Relaxed structures from a DFT study of F on O's site in amorphous Ga-Zn oxide (Ga:Zn = 5:1)

They can include metastable forms and reference structures, such as a clean host or a free molecule. Learned potentials proposed many of the starting structures, and made any amorphous part.

A periodic cell (FGa60O101Zn12, charge +1), relaxed in r2SCAN:
174
Lattice="12.8299 0 0 0 12.8299 0 0 0 12.8299" pbc="T T T"
O 9.523 8.523 0.026
O 10.028 12.327 0.004
Ga 5.618 3.692 0.118
O 10.126 4.698 0.144
Ga 1.182 7.609 0.122
O 12.197 6.67 0.217
O 0.126 4.038 0.385
Ga 5.518 6.909 0.403
O 2.956 3.227 0.534
Ga 11.218 8.248 0.526
O 3.723 0.66 0.681
O 0.066 11.696 0.692
O 4.775 5.207 0.787
O 4.172 7.995 0.948
O 11.366 1.522 0.964
Ga 0.145 2.335 1.005
Ga 8.613 4.097 0.989
Ga 7.182 1.275 1.129
Ga 2.948 5.022 1.106
Ga 3.762 11.763 1.092
Ga 11.663 5.111 1.24
O 5.523 11.115 1.181
Ga 8.819 11.398 1.242
O 8.812 2.262 1.315
Ga 8.391 8.263 1.421
O 5.875 2.524 1.491
Ga 11.488 12.553 1.479
O 6.867 7.186 1.589
O 2.776 10.3 1.552
Ga 3.162 1.885 1.82
Zn 0.822 10.046 1.788
O 1.528 7.962 1.962
O 7.975 9.931 2.145
O 7.58 12.608 2.096
O 1.337 1.652 2.226
O 11.284 8.765 2.323
O 10.289 11.481 2.443
O 9.154 6.928 2.512
O 7.975 4.486 2.621
Zn 3.52 8.726 2.618
Zn 10.204 2.188 2.711
O 11.215 3.827 2.666
O 2.199 5.136 2.779
Ga 6.54 10.988 2.817
O 12.113 6.139 2.894
Ga 7.409 6.186 3.149
Ga 1.09 6.623 3.139
Zn 6.363 3.439 3.222
O 11.995 0.513 3.311
O 3.752 2.506 3.41
Ga 10.629 7.45 3.444
O 12.805 10.471 3.506
O 4.444 12.419 3.509
O 5.342 9.79 3.727
Ga 10.956 10.25 3.659
O 5.91 5.154 3.894
Ga 0.835 0.977 3.969
O 9.435 1.133 4.214
O 6.392 1.777 4.207
Zn 2.368 3.76 4.182
Ga 11.394 4.793 4.253
O 2.755 9.748 4.254
Ga 4.635 1.194 4.382
O 4.199 7.375 4.423
O 7.178 11.648 4.529
Ga 7.728 0.58 4.556
O 7.284 7.386 4.587
O 10.033 8.906 4.571
Ga 4.146 10.979 4.597
Ga 10.946 0.292 4.826
Ga 1.186 10.703 4.792
O 1.786 12.445 4.806
O 1.094 2.532 4.894
O 10.498 6.288 4.921
O 1.353 7.11 4.855
Ga 5.736 8.465 5.039
Ga 4.711 5.725 5.097
O 10.618 3.523 5.446
O 10.887 11.384 5.371
O 0.059 4.807 5.466
Ga 2.709 8.272 5.55
Ga 8.559 8.391 5.57
O 3.532 4.414 5.652
O 12.234 1 5.954
Ga 12.431 2.985 5.969
O 3.931 1.444 6.105
O 7.061 9.356 6.062
O 1.284 9.654 6.283
Ga 7.217 11.286 6.411
O 4.163 11.439 6.375
O 7.444 0.389 6.477
Ga 1.115 5.957 6.511
O 4.408 8.815 6.466
Ga 10.898 6.723 6.639
Zn 2.717 12.779 6.611
Ga 4.222 3.119 6.776
O 5.413 6.122 6.87
O 6.128 3.271 6.984
O 2.554 7.072 7.03
O 9.461 7.783 7.086
Ga 9.974 3.853 7.226
O 12.595 7.211 7.216
O 8.815 10.648 7.2
Ga 10.525 11.218 7.198
O 8.434 5.248 7.442
Ga 7.265 1.852 7.537
Ga 6.68 4.984 7.601
Ga 0.222 8.952 7.567
O 11.705 2.805 7.693
Ga 12.474 0.722 7.818
Ga 4.617 10.219 7.838
O 1.2 12.371 7.812
O 8.94 2.471 7.918
O 1.261 4.62 7.924
O 10.824 5.403 7.949
Ga 4.218 7.225 7.874
O 11.515 9.883 8.053
O 6.378 10.795 8.103
O 10.888 12.724 8.199
Ga 7.812 9.594 8.46
O 3.851 3.391 8.581
Ga 9.072 6.644 8.721
O 7.495 7.806 8.966
O 4.544 8.679 9.001
O 1.277 9.226 9.046
Ga 1.659 11.007 9.012
Zn 12.805 3.518 9.087
O 3.497 11.31 9.066
Zn 9.867 1.308 9.236
O 6.395 1.618 9.219
Ga 2.587 4.794 9.178
O 0.212 1.562 9.411
O 6.393 4.654 9.45
O 3.63 6.257 9.403
Zn 12.089 6.293 9.362
Ga 5.378 3.133 9.607
O 10.613 7.521 9.587
Ga 10.65 9.314 9.658
O 8.951 9.992 9.858
Zn 2.327 7.714 9.991
O 8.754 12.764 10.123
O 0.95 6.329 10.231
Zn 5.943 8.118 10.244
O 9.005 5.436 10.311
Ga 7.098 0.54 10.595
Ga 1.179 0.644 10.566
O 11.98 4.555 10.56
O 0.931 11.665 10.648
O 3.009 0.949 10.653
O 1.973 3.778 10.69
Ga 3.981 12.139 10.654
O 10.004 2.469 10.847
Ga 7.296 5.365 10.939
O 11.127 10.556 10.973
O 5.787 12.131 10.962
Ga 10.249 4.257 11.121
Ga 9.363 11.338 11.18
O 4.848 3.053 11.373
O 6.203 6.684 11.529
Ga 3.065 2.571 11.623
Ga 0.745 5.001 11.597
O 2.283 8.516 11.734
O 5.453 9.268 11.749
Ga 12.676 10.808 11.93
O 3.509 11.151 12.097
O 7.458 1.314 12.173
F 0.95 1.551 12.212
Ga 6.196 10.829 12.293
Zn 9.639 1.422 12.412
O 7.991 10.943 12.399
O 7.312 4.287 12.46
Ga 3.699 9.318 12.52
O 1.985 5.923 12.701
O 12.779 9.159 12.789

A periodic cell (FGa60O101Zn12, charge +1), relaxed in HSE06:
174
Lattice="12.8299 0 0 0 12.8299 0 0 0 12.8299" pbc="T T T"
O 9.529 8.515 0.048
O 10.01 12.335 0.011
Ga 5.606 3.709 0.127
O 10.128 4.699 0.146
Ga 1.191 7.613 0.114
O 12.201 6.68 0.229
O 0.123 4.037 0.385
Ga 5.519 6.907 0.422
O 2.965 3.208 0.526
Ga 11.227 8.252 0.536
O 3.749 0.633 0.681
O 0.014 11.712 0.667
O 4.747 5.224 0.782
O 4.231 8.108 0.886
O 11.346 1.533 0.987
Ga 0.126 2.334 1.001
Ga 8.611 4.109 0.988
Ga 7.175 1.291 1.129
Ga 2.922 4.997 1.102
Ga 3.742 11.734 1.088
Ga 11.67 5.117 1.241
O 5.502 11.086 1.179
Ga 8.803 11.405 1.25
O 8.8 2.278 1.321
Ga 8.39 8.273 1.436
O 5.883 2.548 1.496
Ga 11.455 12.563 1.477
O 6.875 7.175 1.593
O 2.666 10.46 1.73
Ga 3.151 1.852 1.802
Zn 0.759 10.11 1.782
O 1.567 7.944 1.947
O 7.953 9.941 2.138
O 7.552 12.61 2.073
O 1.327 1.634 2.199
O 11.293 8.773 2.326
O 10.275 11.48 2.445
O 9.152 6.952 2.531
Zn 3.444 8.817 2.527
O 8 4.502 2.624
Zn 10.187 2.218 2.721
O 11.216 3.847 2.669
O 2.193 5.113 2.775
Ga 6.52 11.005 2.827
O 12.129 6.147 2.89
Ga 1.109 6.615 3.131
Zn 6.408 3.441 3.233
Ga 7.419 6.19 3.161
O 11.999 0.5 3.312
O 3.73 2.452 3.4
Ga 10.64 7.46 3.443
O 12.783 10.47 3.533
O 4.511 12.398 3.552
O 5.354 9.791 3.744
Ga 10.941 10.262 3.673
Ga 0.842 0.964 3.947
O 5.937 5.147 3.91
O 9.439 1.14 4.221
O 6.406 1.784 4.223
Zn 2.386 3.735 4.186
Ga 11.414 4.804 4.254
O 2.773 9.721 4.283
Ga 4.654 1.187 4.383
O 4.223 7.347 4.457
O 7.205 11.658 4.531
Ga 7.736 0.589 4.581
O 7.285 7.38 4.599
O 10.029 8.909 4.567
Ga 4.153 10.96 4.614
Ga 10.952 0.298 4.823
O 1.371 7.091 4.847
Ga 1.205 10.686 4.776
O 1.787 12.435 4.792
O 1.07 2.523 4.865
O 10.529 6.299 4.916
Ga 5.739 8.46 5.038
Ga 4.738 5.708 5.114
O 10.626 3.535 5.442
O 10.854 11.399 5.375
O 0.069 4.799 5.47
Ga 2.735 8.242 5.536
O 3.57 4.38 5.645
Ga 8.56 8.387 5.563
O 12.229 0.999 5.965
Ga 12.427 2.978 5.96
O 3.947 1.434 6.103
O 7.072 9.36 6.052
O 1.268 9.649 6.27
Ga 7.225 11.279 6.403
O 4.143 11.411 6.393
O 7.443 0.387 6.489
Ga 1.106 5.965 6.513
O 4.423 8.799 6.475
Ga 10.899 6.726 6.638
Zn 2.718 12.769 6.595
Ga 4.249 3.097 6.778
O 5.415 6.097 6.893
O 6.143 3.262 7.009
O 2.554 7.065 7.023
O 9.46 7.773 7.072
Ga 9.989 3.847 7.225
O 12.592 7.218 7.206
O 8.815 10.657 7.209
Ga 10.521 11.225 7.201
O 8.437 5.239 7.458
Ga 0.21 8.962 7.548
Ga 7.28 1.846 7.55
Ga 6.689 4.977 7.618
O 11.706 2.815 7.683
Ga 12.483 0.706 7.813
Ga 4.62 10.201 7.846
O 1.209 12.365 7.816
O 8.951 2.468 7.917
O 1.264 4.631 7.933
O 10.82 5.407 7.944
Ga 4.214 7.216 7.867
O 11.502 9.882 8.049
O 6.378 10.783 8.092
O 10.898 12.72 8.207
Ga 7.818 9.602 8.452
O 3.872 3.37 8.582
Ga 9.075 6.638 8.712
O 7.517 7.812 8.947
O 4.548 8.657 8.997
O 1.263 9.234 9.026
Ga 1.663 11.006 9.013
Zn 12.805 3.518 9.077
O 3.498 11.289 9.103
Zn 9.867 1.305 9.244
O 6.41 1.625 9.231
Ga 2.612 4.756 9.156
O 0.233 1.561 9.385
O 3.602 6.245 9.385
Zn 12.054 6.287 9.378
O 6.397 4.66 9.467
Ga 5.397 3.135 9.615
O 10.591 7.53 9.576
Ga 10.634 9.318 9.649
Zn 2.273 7.686 9.946
O 8.943 10 9.856
O 8.744 12.767 10.139
Zn 5.989 8.094 10.204
O 9.003 5.437 10.322
O 0.892 6.353 10.268
Ga 7.093 0.547 10.61
Ga 1.165 0.644 10.565
O 11.976 4.538 10.561
O 0.92 11.668 10.643
O 2.992 0.937 10.684
O 1.982 3.785 10.684
Ga 3.964 12.13 10.686
O 10.005 2.471 10.855
Ga 7.299 5.376 10.955
O 11.113 10.549 10.972
O 5.762 12.172 11.009
Ga 10.247 4.254 11.126
Ga 9.357 11.339 11.184
O 4.851 3.064 11.375
O 6.202 6.694 11.542
Ga 3.073 2.579 11.61
Ga 0.741 5.002 11.59
O 5.512 9.328 11.625
O 2.295 8.483 11.699
Ga 12.66 10.809 11.918
O 3.488 11.094 12.11
O 7.456 1.33 12.178
F 0.899 1.547 12.197
Ga 3.785 9.26 12.32
Ga 6.207 10.853 12.307
Zn 9.625 1.429 12.419
O 7.995 10.944 12.402
O 7.299 4.308 12.477
O 1.975 5.915 12.705
O 12.792 9.167 12.791

A periodic cell (FGa60O101Zn12, charge -1), relaxed in r2SCAN:
174
Lattice="12.8299 0 0 0 12.8299 0 0 0 12.8299" pbc="T T T"
Ga 5.707 3.51 0.038
O 9.546 8.474 0.042
O 10.158 4.725 0.147
Ga 1.23 7.601 0.083
O 10.004 12.338 0.115
O 12.248 6.61 0.237
O 0.149 3.939 0.305
Ga 0.389 2.047 0.422
Ga 5.539 6.807 0.429
O 2.954 3.156 0.477
Ga 11.259 8.199 0.507
O 3.96 0.588 0.738
O 0.022 11.628 0.737
O 4.825 5.104 0.759
O 4.259 8.034 0.911
O 11.497 1.525 0.984
Ga 8.658 4.064 0.973
Ga 7.206 1.294 1.097
Ga 2.997 4.942 1.063
Ga 3.775 11.698 1.121
O 8.874 2.208 1.186
Ga 11.737 4.994 1.244
O 5.528 11.005 1.198
Ga 8.817 11.405 1.301
Ga 8.405 8.265 1.437
Ga 11.494 12.546 1.528
O 5.93 2.561 1.587
O 6.897 7.149 1.595
O 2.69 10.42 1.749
Ga 3.191 1.808 1.751
Zn 0.771 10.021 1.799
O 1.577 7.956 1.939
O 1.374 1.485 2.021
O 7.552 12.625 2.079
O 7.982 9.927 2.178
O 11.351 8.762 2.297
Zn 3.494 8.786 2.544
O 10.283 11.484 2.511
Zn 10.291 2.153 2.635
O 8.041 4.472 2.617
O 9.181 6.96 2.551
O 11.11 3.879 2.684
O 2.265 5.116 2.75
Ga 6.524 11.008 2.837
O 12.178 6.105 2.897
Ga 1.149 6.595 3.104
Zn 6.432 3.453 3.245
Ga 7.469 6.172 3.159
O 11.997 0.511 3.335
O 3.689 2.416 3.389
Ga 10.705 7.451 3.421
O 12.804 10.464 3.548
O 4.576 12.372 3.563
Ga 10.972 10.28 3.716
Ga 0.894 0.995 3.78
O 5.375 9.785 3.766
O 5.983 5.152 3.942
Zn 2.369 3.733 4.148
O 9.475 1.152 4.197
O 6.411 1.8 4.264
Ga 11.406 4.789 4.271
O 2.785 9.739 4.283
Ga 4.659 1.184 4.368
O 4.231 7.368 4.44
O 7.25 11.665 4.528
Ga 7.768 0.611 4.566
O 7.312 7.386 4.596
O 10.079 8.907 4.569
Ga 4.172 10.954 4.641
O 0.999 2.547 4.747
O 1.8 12.483 4.745
O 1.398 7.075 4.83
Ga 1.222 10.732 4.788
Ga 10.991 0.345 4.88
O 10.552 6.317 4.919
Ga 4.73 5.722 5.093
Ga 5.76 8.457 5.06
O 10.898 11.429 5.416
O 10.621 3.536 5.475
O 0.063 4.803 5.506
Ga 2.721 8.273 5.541
Ga 8.588 8.402 5.549
O 3.561 4.385 5.606
Ga 12.425 2.972 5.994
O 12.234 1.037 6.062
O 3.927 1.436 6.089
O 7.1 9.371 6.058
O 1.264 9.624 6.237
Ga 7.247 11.303 6.398
O 4.119 11.441 6.411
O 7.486 0.408 6.487
Ga 1.113 5.993 6.51
O 4.436 8.83 6.483
Ga 10.933 6.779 6.632
Zn 2.673 12.788 6.591
Ga 4.26 3.105 6.738
O 5.409 6.122 6.878
O 6.156 3.274 6.976
O 2.565 7.099 7.027
O 9.482 7.817 7.069
O 12.619 7.276 7.222
O 8.835 10.691 7.215
Ga 10.544 11.271 7.243
Ga 10.021 3.87 7.273
O 8.445 5.27 7.425
Ga 7.309 1.866 7.557
Ga 6.698 4.995 7.583
Ga 0.242 9.033 7.598
O 11.701 2.905 7.749
O 1.155 12.248 7.722
Ga 12.548 0.687 7.912
O 1.268 4.708 7.946
Ga 4.229 7.272 7.866
Ga 4.601 10.27 7.892
O 8.968 2.488 7.963
O 10.807 5.485 7.961
O 11.511 9.92 8.095
O 6.381 10.829 8.078
O 10.9 12.763 8.259
O 3.87 3.414 8.531
Ga 7.819 9.649 8.463
Ga 9.093 6.668 8.696
O 7.527 7.852 8.938
O 4.567 8.706 9.014
Zn 0.067 3.488 9.127
Ga 2.646 4.798 9.135
O 1.308 9.315 9.058
Ga 1.664 11.13 9.127
O 3.512 11.358 9.144
O 6.388 1.64 9.208
Zn 9.912 1.331 9.337
O 0.526 1.589 9.316
O 6.413 4.677 9.428
O 3.607 6.303 9.39
Zn 12.069 6.316 9.367
Ga 5.387 3.16 9.576
O 10.588 7.565 9.596
Ga 10.617 9.349 9.692
Zn 2.27 7.744 9.941
O 8.936 10.095 9.862
Zn 6.012 8.107 10.207
O 8.718 0.065 10.324
O 8.994 5.505 10.305
O 0.839 6.487 10.36
O 11.967 4.57 10.53
O 1.938 3.872 10.636
Ga 7.027 0.641 10.681
O 0.944 11.747 10.737
O 2.907 0.945 10.775
Ga 3.917 12.229 10.761
O 9.836 2.589 10.877
Ga 7.294 5.373 10.941
Ga 0.743 0.836 11.006
O 5.766 12.145 10.963
F 11.618 0.478 11.066
Ga 10.239 4.339 11.122
O 11.08 10.51 11.06
Ga 9.382 11.404 11.246
O 4.753 3.233 11.287
Ga 3.009 2.607 11.516
O 6.189 6.686 11.522
Ga 0.705 5.054 11.618
O 2.359 8.492 11.709
O 5.578 9.295 11.66
Ga 12.673 10.825 11.922
O 3.558 11.072 12.144
O 6.831 1.613 12.181
Ga 6.205 10.874 12.292
Zn 10.11 1.432 12.363
Ga 3.853 9.233 12.354
O 7.996 10.978 12.438
O 7.34 4.339 12.477
O 2.027 5.905 12.71
O 12.809 9.118 12.731

A periodic cell (FGa60O101Zn12, charge -1), relaxed in HSE06:
174
Lattice="12.8299 0 0 0 12.8299 0 0 0 12.8299" pbc="T T T"
Ga 5.699 3.522 0.043
O 10.154 4.72 0.148
Ga 1.219 7.593 0.08
O 9.547 8.461 0.06
O 9.993 12.334 0.113
O 12.24 6.616 0.25
O 0.138 3.938 0.3
Ga 0.379 2.047 0.424
Ga 5.541 6.81 0.432
O 2.955 3.152 0.478
Ga 11.259 8.202 0.518
O 3.945 0.58 0.749
O 4.812 5.112 0.749
O 0.004 11.633 0.724
O 4.272 8.05 0.898
O 11.492 1.52 0.987
Ga 8.652 4.067 0.971
Ga 7.209 1.302 1.095
Ga 2.988 4.937 1.062
Ga 3.775 11.689 1.113
O 8.872 2.217 1.193
Ga 11.734 4.996 1.244
O 5.526 11.007 1.198
Ga 8.81 11.407 1.298
Ga 8.402 8.269 1.448
Ga 11.483 12.544 1.523
O 5.939 2.571 1.583
O 6.9 7.147 1.596
Ga 3.173 1.8 1.751
Zn 0.758 10.035 1.786
O 2.672 10.445 1.763
O 1.581 7.943 1.932
O 1.362 1.484 2.02
O 7.545 12.624 2.061
O 7.974 9.934 2.172
O 11.348 8.76 2.305
Zn 3.462 8.796 2.516
O 10.282 11.478 2.503
Zn 10.291 2.163 2.64
O 8.043 4.486 2.61
O 9.171 6.975 2.57
O 11.113 3.891 2.688
O 2.261 5.108 2.746
Ga 6.524 11.018 2.84
O 12.181 6.108 2.896
Ga 1.15 6.588 3.102
Zn 6.448 3.456 3.247
Ga 7.465 6.178 3.163
O 11.992 0.509 3.334
O 3.682 2.397 3.384
Ga 10.703 7.455 3.425
O 12.801 10.462 3.545
O 4.583 12.369 3.582
Ga 10.971 10.281 3.712
Ga 0.886 0.993 3.779
O 5.389 9.794 3.777
O 5.995 5.153 3.952
O 9.476 1.153 4.208
Zn 2.38 3.724 4.154
O 6.413 1.804 4.268
Ga 11.418 4.798 4.272
O 2.795 9.733 4.282
Ga 4.664 1.184 4.367
O 4.246 7.36 4.456
O 7.252 11.685 4.529
Ga 7.77 0.624 4.587
O 7.309 7.387 4.604
O 10.075 8.912 4.565
Ga 4.18 10.947 4.646
O 0.993 2.543 4.743
O 1.786 12.478 4.741
O 1.413 7.066 4.823
Ga 1.23 10.722 4.771
Ga 10.993 0.344 4.878
O 10.576 6.327 4.922
Ga 4.747 5.719 5.106
Ga 5.764 8.463 5.06
O 10.894 11.433 5.413
O 10.627 3.551 5.476
O 0.075 4.8 5.502
Ga 2.733 8.263 5.53
Ga 8.588 8.402 5.543
O 3.589 4.372 5.603
Ga 12.423 2.973 5.988
O 7.111 9.38 6.048
O 12.228 1.041 6.063
O 3.936 1.438 6.087
O 1.258 9.618 6.218
Ga 7.257 11.305 6.392
O 4.112 11.429 6.413
O 7.486 0.415 6.496
Ga 1.108 6 6.51
O 4.441 8.83 6.478
Ga 10.931 6.784 6.638
Zn 2.675 12.782 6.578
Ga 4.274 3.099 6.743
O 5.409 6.114 6.894
O 6.164 3.274 6.993
O 2.569 7.098 7.015
O 9.476 7.812 7.059
O 12.617 7.282 7.212
O 8.839 10.7 7.213
Ga 10.548 11.27 7.237
Ga 10.031 3.87 7.273
O 8.44 5.272 7.448
Ga 7.315 1.869 7.569
Ga 6.697 4.994 7.602
Ga 0.244 9.037 7.582
O 11.708 2.913 7.738
O 1.163 12.249 7.729
Ga 12.554 0.678 7.905
Ga 4.223 7.273 7.862
Ga 4.608 10.265 7.888
O 8.974 2.492 7.96
O 1.271 4.72 7.952
O 10.804 5.487 7.955
O 11.512 9.919 8.087
O 6.386 10.826 8.062
O 10.907 12.762 8.249
O 3.883 3.415 8.533
Ga 7.825 9.656 8.454
Ga 9.087 6.673 8.696
O 7.54 7.867 8.939
O 4.587 8.699 8.998
O 1.309 9.318 9.039
Zn 0.07 3.485 9.119
Ga 2.654 4.79 9.129
Ga 1.67 11.127 9.126
O 6.396 1.645 9.216
O 3.515 11.347 9.151
Zn 9.909 1.327 9.337
O 0.518 1.584 9.312
O 6.411 4.674 9.445
O 3.584 6.309 9.379
Zn 12.047 6.313 9.386
Ga 5.391 3.158 9.588
O 10.578 7.574 9.582
Ga 10.614 9.355 9.68
O 8.94 10.105 9.849
Zn 2.241 7.735 9.945
Zn 6.023 8.107 10.206
O 8.714 0.062 10.328
O 8.996 5.506 10.313
O 0.81 6.494 10.388
O 11.965 4.561 10.529
O 1.948 3.873 10.635
Ga 7.027 0.638 10.686
O 0.943 11.738 10.734
O 2.907 0.938 10.784
Ga 3.915 12.222 10.763
O 9.845 2.588 10.88
Ga 7.299 5.376 10.95
Ga 0.748 0.827 10.996
O 5.76 12.152 10.976
F 11.631 0.468 11.075
Ga 10.239 4.335 11.125
O 11.075 10.502 11.057
Ga 9.377 11.399 11.244
O 4.753 3.214 11.295
Ga 3.005 2.601 11.52
O 6.199 6.69 11.53
Ga 0.705 5.043 11.615
O 5.576 9.308 11.644
O 2.359 8.477 11.713
Ga 12.662 10.826 11.916
O 3.558 11.062 12.143
O 6.846 1.608 12.182
Ga 3.857 9.225 12.33
Ga 6.205 10.873 12.296
Zn 10.103 1.431 12.371
O 7.995 10.971 12.434
O 7.333 4.339 12.479
O 2.011 5.896 12.718
O 12.806 9.123 12.739
